Relaxed structures: Fm-3m LiBr(110) on Immm Rb2PtS2(013)

6 cells of LiBr(110) on 3 of Rb2PtS2(013), with [001] along [100]; the film is strained by +3.5% and +0.4% in the plane and −0.8% along its normal. The learned potential PET-MAD placed the film on the substrate, for up to three pairs of terminations. DFT then relaxed up to 6 Å on each side of the interface, with the rest of the substrate held and the rest of the film rigid, and the same atoms of each slab alone.

The interface (60 Br, 60 Li, 24 Pt, 48 Rb and 48 S atoms), relaxed in r2SCAN+rVV10:
240
Lattice="-10.9245 0 0 -5.4622 -11.943 0 0 0 56" pbc="T T F"
S -12.745 -11.893 7.152
S -9.103 -11.893 7.152
S -5.462 -11.893 7.152
Rb -10.923 -6.775 7.454
Rb -7.282 -6.775 7.454
Rb -3.64 -6.775 7.454
Pt -14.566 -10.544 7.796
Pt -10.925 -10.544 7.796
Pt -7.283 -10.544 7.796
Rb -9.097 -2.407 7.908
Rb -5.455 -2.407 7.908
Rb -1.814 -2.407 7.908
S -12.745 -9.168 8.428
S -9.104 -9.168 8.428
S -5.462 -9.168 8.428
S -12.747 -5.269 9.763
S -9.106 -5.269 9.763
S -5.464 -5.269 9.763
Rb -12.742 -11.767 10.489
Rb -9.1 -11.767 10.489
Rb -5.459 -11.767 10.489
Pt -10.927 -3.942 10.515
Pt -7.286 -3.942 10.515
Pt -3.644 -3.942 10.515
Rb -14.564 -7.984 10.903
Rb -10.922 -7.984 10.903
Rb -7.281 -7.984 10.903
S -9.106 -2.602 11.256
S -5.464 -2.602 11.256
S -1.823 -2.602 11.256
S -14.566 -10.627 12.992
S -10.925 -10.627 12.992
S -7.283 -10.627 12.992
Rb -12.745 -5.152 13.394
Rb -9.104 -5.152 13.394
Rb -5.462 -5.152 13.394
Pt -12.745 -9.234 13.618
Pt -9.104 -9.234 13.618
Pt -5.462 -9.234 13.618
Rb -10.925 -1.373 13.842
Rb -7.283 -1.373 13.842
Rb -3.642 -1.373 13.842
S -10.925 -7.841 14.243
S -7.283 -7.841 14.243
S -3.642 -7.841 14.243
S -10.925 -4.003 15.969
S -7.283 -4.003 15.969
S -3.642 -4.003 15.969
Rb -14.566 -10.471 16.371
Rb -10.925 -10.471 16.371
Rb -7.283 -10.471 16.371
Pt -9.104 -2.61 16.595
Pt -5.462 -2.61 16.595
Pt -1.821 -2.61 16.595
Rb -12.745 -6.692 16.819
Rb -9.104 -6.692 16.819
Rb -5.462 -6.692 16.819
S -10.925 -1.217 17.221
S -7.283 -1.217 17.221
S -3.642 -1.217 17.221
S -12.745 -9.322 18.946
S -9.104 -9.322 18.946
S -5.462 -9.322 18.946
Rb -10.925 -3.847 19.348
Rb -7.283 -3.847 19.348
Rb -3.642 -3.847 19.348
Pt -10.925 -7.929 19.572
Pt -7.283 -7.929 19.572
Pt -3.642 -7.929 19.572
Rb -9.104 -0.068 19.796
Rb -5.462 -0.068 19.796
Rb -1.821 -0.068 19.796
S -12.745 -6.536 20.198
S -9.104 -6.536 20.198
S -5.462 -6.536 20.198
S -9.104 -2.697 21.923
S -5.462 -2.697 21.923
S -1.821 -2.697 21.923
Rb -12.745 -9.166 22.325
Rb -9.104 -9.166 22.325
Rb -5.462 -9.166 22.325
Pt -10.925 -1.305 22.549
Pt -7.283 -1.305 22.549
Pt -3.642 -1.305 22.549
Rb -10.925 -5.387 22.773
Rb -7.283 -5.387 22.773
Rb -3.642 -5.387 22.773
S -14.566 -11.855 23.175
S -10.925 -11.855 23.175
S -7.283 -11.855 23.175
S -14.556 -7.952 24.944
S -10.934 -7.952 24.922
S -7.282 -7.949 24.877
Rb -9.109 -2.552 25.279
Rb -1.798 -2.548 25.251
Rb -5.452 -2.6 25.359
Rb -12.748 -10.631 25.503
Rb -9.099 -10.62 25.554
Pt -12.748 -6.573 25.613
Pt -9.101 -6.579 25.567
Pt -5.461 -6.579 25.561
Rb -5.445 -10.643 25.742
S -7.288 -5.199 26.196
S -10.908 -5.199 26.299
S -3.651 -5.206 26.254
S -7.273 -1.242 27.687
S -3.597 -1.22 27.699
S -10.897 -1.365 28.034
Pt -10.913 -11.768 28.203
Rb -7.226 -7.889 28.231
Rb -10.918 -7.798 28.316
Pt -14.534 -11.821 28.387
Pt -7.266 -11.813 28.428
Rb -3.716 -7.65 28.53
S -12.733 -10.313 28.607
Rb -1.966 -3.796 28.642
S -9.114 -10.366 28.765
Rb -8.771 -3.83 28.821
S -5.412 -10.494 29.242
Rb -5.244 -2.415 30.319
Br -6.381 -5.574 30.423
Li -10.871 -0.733 30.382
Li -12.885 -11.345 30.616
Li -8.766 -11.152 30.889
Br -13.403 -5.587 31.368
Li -5.258 -9.805 31.635
Br -8.219 -1.499 31.714
Br -2.22 -1.376 31.695
Br -13.662 -9.38 31.921
Br -7.697 -9.192 31.929
Li -4.834 -5.541 32.264
Li -11.706 -5.431 33.066
Br -10.593 -11.4 33.509
Li -13.465 -11.364 33.653
Li -7.84 -11.228 33.72
Br -10.58 -7.428 33.715
Br -10.611 -3.415 33.738
Br -5.141 -3.429 33.653
Li -7.931 -3.116 33.733
Li -2.484 -2.945 33.673
Br -5.207 -11.36 33.8
Li -13.472 -7.739 33.79
Li -7.9 -7.565 33.849
Br -5.166 -7.362 33.871
Li -10.632 -9.504 35.392
Br -13.283 -5.395 35.426
Li -5.153 -1.261 35.419
Br -7.869 -5.359 35.524
Li -10.637 -1.393 35.538
Li -5.16 -9.443 35.604
Li -5.149 -5.355 35.615
Br -7.862 -1.381 35.618
Br -13.319 -9.424 35.692
Br -7.912 -9.389 35.701
Li -10.504 -5.427 35.715
Br -2.445 -1.378 35.653
Br -16.064 -11.365 37.529
Li -13.333 -11.365 37.529
Br -10.602 -11.365 37.529
Li -7.871 -11.365 37.529
Li -13.333 -7.383 37.529
Br -10.602 -7.383 37.529
Li -7.871 -7.383 37.529
Br -5.14 -7.383 37.529
Br -10.602 -3.402 37.529
Li -7.871 -3.402 37.529
Br -5.14 -3.402 37.529
Li -2.409 -3.402 37.529
Br -13.333 -9.374 39.438
Li -10.602 -9.374 39.438
Br -7.871 -9.374 39.438
Li -5.14 -9.374 39.438
Br -13.333 -5.393 39.438
Li -10.602 -5.393 39.438
Br -7.871 -5.393 39.438
Li -5.14 -5.393 39.438
Li -10.602 -1.412 39.438
Br -7.871 -1.412 39.438
Li -5.14 -1.412 39.438
Br -2.409 -1.412 39.438
Br -16.064 -11.365 41.348
Li -13.333 -11.365 41.348
Br -10.602 -11.365 41.348
Li -7.871 -11.365 41.348
Li -13.333 -7.383 41.348
Br -10.602 -7.383 41.348
Li -7.871 -7.383 41.348
Br -5.14 -7.383 41.348
Br -10.602 -3.402 41.348
Li -7.871 -3.402 41.348
Br -5.14 -3.402 41.348
Li -2.409 -3.402 41.348
Br -13.333 -9.374 43.257
Li -10.602 -9.374 43.257
Br -7.871 -9.374 43.257
Li -5.14 -9.374 43.257
Br -13.333 -5.393 43.257
Li -10.602 -5.393 43.257
Br -7.871 -5.393 43.257
Li -5.14 -5.393 43.257
Li -10.602 -1.412 43.257
Br -7.871 -1.412 43.257
Li -5.14 -1.412 43.257
Br -2.409 -1.412 43.257
Li -13.336 -11.359 45.048
Li -7.874 -11.359 45.048
Li -13.336 -7.378 45.048
Li -7.874 -7.378 45.048
Li -7.874 -3.397 45.048
Li -2.412 -3.397 45.048
Br -16.065 -11.368 45.139
Br -10.603 -11.368 45.139
Br -10.603 -7.387 45.139
Br -5.14 -7.387 45.139
Br -10.603 -3.406 45.139
Br -5.14 -3.406 45.139
Br -13.332 -9.371 47.028
Br -7.87 -9.371 47.028
Br -13.333 -5.39 47.028
Br -7.87 -5.39 47.028
Br -7.87 -1.409 47.028
Br -2.408 -1.409 47.028
Li -10.6 -9.364 47.272
Li -5.138 -9.364 47.272
Li -10.6 -5.383 47.272
Li -5.138 -5.383 47.272
Li -10.6 -1.402 47.272
Li -5.138 -1.402 47.272
Li -13.335 -11.361 48.591
Li -7.873 -11.361 48.591
Li -13.335 -7.38 48.591
Li -7.873 -7.38 48.591
Li -7.873 -3.399 48.591
Li -2.411 -3.399 48.591
Br -16.068 -11.36 48.984
Br -10.606 -11.36 48.984
Br -10.606 -7.379 48.984
Br -5.144 -7.379 48.984
Br -10.606 -3.398 48.984
Br -5.144 -3.398 48.984

The strained slab of Fm-3m LiBr(110) alone (60 Br and 60 Li atoms), relaxed in r2SCAN+rVV10:
120
Lattice="-10.9245 0 0 -5.4622 -11.943 0 0 0 30.24" pbc="T T F"
Br -13.349 -9.345 6.531
Br -7.887 -9.345 6.531
Br -13.349 -5.364 6.531
Br -7.887 -5.364 6.531
Br -7.887 -1.383 6.531
Br -2.425 -1.383 6.531
Li -10.621 -9.343 6.921
Li -5.159 -9.343 6.921
Li -10.621 -5.362 6.921
Li -5.159 -5.362 6.921
Li -10.621 -1.381 6.921
Li -5.159 -1.381 6.921
Li -13.351 -11.332 8.25
Li -7.889 -11.332 8.25
Li -13.351 -7.351 8.25
Li -7.889 -7.351 8.25
Li -7.889 -3.37 8.25
Li -2.426 -3.37 8.25
Br -16.082 -11.334 8.489
Br -10.62 -11.334 8.489
Br -10.62 -7.353 8.489
Br -5.158 -7.353 8.489
Br -10.62 -3.372 8.489
Br -5.158 -3.372 8.489
Br -13.351 -9.345 10.37
Br -7.889 -9.345 10.37
Br -13.351 -5.364 10.37
Br -7.889 -5.364 10.37
Br -7.889 -1.383 10.37
Br -2.427 -1.383 10.37
Li -10.62 -9.339 10.455
Li -5.157 -9.339 10.455
Li -10.62 -5.359 10.455
Li -5.157 -5.359 10.455
Li -10.62 -1.377 10.455
Li -5.157 -1.377 10.455
Br -16.08 -11.334 12.254
Li -13.349 -11.334 12.254
Br -10.618 -11.334 12.254
Li -7.887 -11.334 12.254
Li -13.349 -7.353 12.254
Br -10.618 -7.353 12.254
Li -7.887 -7.353 12.254
Br -5.156 -7.353 12.254
Br -10.618 -3.372 12.254
Li -7.887 -3.372 12.254
Br -5.156 -3.372 12.254
Li -2.425 -3.372 12.254
Br -13.349 -9.343 14.164
Li -10.618 -9.343 14.164
Br -7.887 -9.343 14.164
Li -5.156 -9.343 14.164
Br -13.349 -5.362 14.164
Li -10.618 -5.362 14.164
Br -7.887 -5.362 14.164
Li -5.156 -5.362 14.164
Li -10.618 -1.381 14.164
Br -7.887 -1.381 14.164
Li -5.156 -1.381 14.164
Br -2.425 -1.381 14.164
Br -16.08 -11.334 16.073
Li -13.349 -11.334 16.073
Br -10.618 -11.334 16.073
Li -7.887 -11.334 16.073
Li -13.349 -7.353 16.073
Br -10.618 -7.353 16.073
Li -7.887 -7.353 16.073
Br -5.156 -7.353 16.073
Br -10.618 -3.372 16.073
Li -7.887 -3.372 16.073
Br -5.156 -3.372 16.073
Li -2.425 -3.372 16.073
Br -13.349 -9.343 17.982
Li -10.618 -9.343 17.982
Br -7.887 -9.343 17.982
Li -5.156 -9.343 17.982
Br -13.349 -5.362 17.982
Li -10.618 -5.362 17.982
Br -7.887 -5.362 17.982
Li -5.156 -5.362 17.982
Li -10.618 -1.381 17.982
Br -7.887 -1.381 17.982
Li -5.156 -1.381 17.982
Br -2.425 -1.381 17.982
Li -13.352 -11.328 19.773
Li -7.89 -11.328 19.773
Li -13.352 -7.347 19.773
Li -7.89 -7.347 19.773
Li -7.89 -3.366 19.773
Li -2.428 -3.366 19.773
Br -16.081 -11.337 19.864
Br -10.619 -11.337 19.864
Br -10.619 -7.356 19.864
Br -5.157 -7.356 19.864
Br -10.619 -3.375 19.864
Br -5.157 -3.375 19.864
Br -13.349 -9.34 21.753
Br -7.886 -9.34 21.753
Br -13.349 -5.359 21.753
Br -7.886 -5.359 21.753
Br -7.886 -1.378 21.753
Br -2.424 -1.378 21.753
Li -10.616 -9.333 21.997
Li -5.154 -9.333 21.997
Li -10.616 -5.352 21.997
Li -5.154 -5.352 21.997
Li -10.616 -1.371 21.997
Li -5.154 -1.371 21.997
Li -13.352 -11.33 23.316
Li -7.889 -11.33 23.316
Li -13.352 -7.349 23.316
Li -7.889 -7.349 23.316
Li -7.889 -3.368 23.316
Li -2.427 -3.368 23.316
Br -16.085 -11.329 23.709
Br -10.622 -11.329 23.709
Br -10.622 -7.348 23.709
Br -5.16 -7.348 23.709
Br -10.622 -3.367 23.709
Br -5.16 -3.367 23.709
